Relaxed point defects in Pd2NiTc3 (P63/mmc)

Each is one defect in a periodic cell, named by the atoms that it adds and removes. Nearby atoms may have rearranged, and its site needn't be the most stable one. Unless it was free, the lattice is the bulk crystal's, which may come from another functional.

One Ni vacancy (Ni11Pd24Tc36), relaxed in r2SCAN:
71
Lattice="-8.0982 -4.6755 0 8.0982 -4.6755 0 0 0 13.0923" pbc="T T T"
Ni -2.697 -7.791 1.015
Tc 0 -7.792 0.998
Ni 2.697 -7.791 1.015
Tc -6.748 -5.452 0.995
Tc -4.047 -5.457 0.995
Tc -1.35 -5.455 0.998
Tc 1.35 -5.455 0.998
Tc 4.047 -5.457 0.995
Tc 6.748 -5.452 0.995
Tc -2.696 -3.118 0.995
Ni 0 -3.12 1.015
Tc 2.696 -3.118 0.995
Pd -1.356 -8.565 3.287
Pd 1.356 -8.565 3.287
Pd -2.696 -6.243 3.287
Pd 0 -6.234 3.271
Pd 2.696 -6.243 3.287
Pd -4.059 -3.89 3.276
Pd -1.341 -3.895 3.287
Pd 1.341 -3.895 3.287
Pd 4.059 -3.89 3.276
Pd -2.699 -1.558 3.268
Pd 0 -1.57 3.276
Pd 2.699 -1.558 3.268
Tc -6.741 -5.457 5.549
Tc -4.055 -5.46 5.549
Tc 4.055 -5.46 5.549
Tc 6.741 -5.457 5.549
Ni -5.392 -3.121 5.53
Tc -2.698 -3.109 5.549
Ni 0 -3.109 5.53
Tc 2.698 -3.109 5.549
Ni 5.392 -3.121 5.53
Tc 0 -7.753 5.592
Tc -1.316 -5.474 5.592
Tc 1.316 -5.474 5.592
Tc -2.702 -6.241 7.541
Tc 2.702 -6.241 7.541
Tc -6.741 -3.895 7.541
Tc -4.043 -3.9 7.539
Tc -1.345 -3.891 7.541
Tc 1.345 -3.891 7.541
Tc 4.043 -3.9 7.539
Tc 6.741 -3.895 7.541
Tc 0 -1.551 7.539
Ni -2.699 -1.558 7.561
Ni 2.699 -1.558 7.561
Pd 0 -7.77 9.785
Pd -6.739 -5.456 9.821
Pd -4.055 -5.463 9.821
Pd -1.33 -5.466 9.785
Pd 1.33 -5.466 9.785
Pd 4.055 -5.463 9.821
Pd 6.739 -5.456 9.821
Pd -5.399 -3.117 9.814
Pd -2.695 -3.108 9.821
Pd 0 -3.117 9.814
Pd 2.695 -3.108 9.821
Pd 5.399 -3.117 9.814
Tc -1.346 -8.569 12.095
Tc 1.346 -8.569 12.095
Tc -2.695 -6.231 12.095
Ni 0 -6.234 12.07
Tc 2.695 -6.231 12.095
Tc -4.046 -3.898 12.099
Tc -1.35 -3.901 12.095
Tc 1.35 -3.901 12.095
Tc 4.046 -3.898 12.099
Ni -2.699 -1.558 12.079
Tc 0 -1.554 12.099
Ni 2.699 -1.558 12.079
